Relaxed surfaces of NbGa3 (I4/mmm)

Miller indices refer to the conventional cell with roughly a = 3.8 Å, c = 8.7 Å. A slab's termination, or an adsorbate's site, needn't be the most stable one. Unless it was free, the lattice is the bulk crystal's, which may come from another functional.

A (112) slab (12 Ga and 4 Nb atoms), relaxed in RPBE:
16
Lattice="5.2041 0 0 0 5.4533 0 0 0 21.7473" pbc="T T F"
Ga 0.042 2.727 7.045
Ga 2.596 1.305 7.367
Ga 2.596 4.149 7.367
Nb 5.14 0 7.533
Nb 3.762 2.727 9.648
Ga 1.129 1.379 9.687
Ga 1.129 4.074 9.687
Ga 3.682 0 9.753
Ga 2.441 2.727 11.994
Nb 2.36 0 12.099
Ga 4.994 1.348 12.06
Ga 4.994 4.105 12.06
Nb 0.983 2.727 14.215
Ga 3.527 1.422 14.38
Ga 3.527 4.031 14.38
Ga 0.876 0 14.702

A (112) slab with H added as an adsorbate (12 Ga, 1 H and 4 Nb atoms), relaxed in RPBE with the first 8 atoms held:
17
Lattice="5.2041 0 0 0 5.4533 0 0 0 21.7473" pbc="T T F"
Ga 0.042 2.727 5.795
Ga 2.596 1.305 6.117
Ga 2.596 4.149 6.117
Nb 5.14 0 6.283
Ga 1.129 1.379 8.437
Nb 3.762 2.727 8.398
Ga 1.129 4.074 8.437
Ga 3.682 0 8.503
Ga 2.427 2.723 10.731
Ga 5.01 4.084 10.743
Ga 4.952 1.33 10.823
Nb 2.349 0.004 10.903
Nb 1.027 2.828 12.977
Ga 3.627 4.077 13.02
Ga 3.539 1.476 13.251
Ga 0.84 0.085 13.454
H 1.454 3.936 14.457

A (112) slab with H added as an adsorbate (12 Ga, 1 H and 4 Nb atoms), relaxed in RPBE with the first 8 atoms held:
17
Lattice="5.2041 0 0 0 5.4533 0 0 0 21.7473" pbc="T T F"
Ga 0.042 2.727 5.795
Ga 2.596 1.305 6.117
Ga 2.596 4.149 6.117
Nb 5.14 0 6.283
Ga 1.129 1.379 8.437
Nb 3.762 2.727 8.398
Ga 1.129 4.074 8.437
Ga 3.682 0 8.503
Ga 2.454 2.727 10.743
Ga 4.991 1.34 10.804
Ga 4.991 4.114 10.804
Nb 2.354 0 10.866
Nb 1.003 2.727 12.999
Ga 3.559 1.425 13.132
Ga 3.559 4.028 13.132
Ga 0.839 0 13.522
H 1.186 2.727 14.801
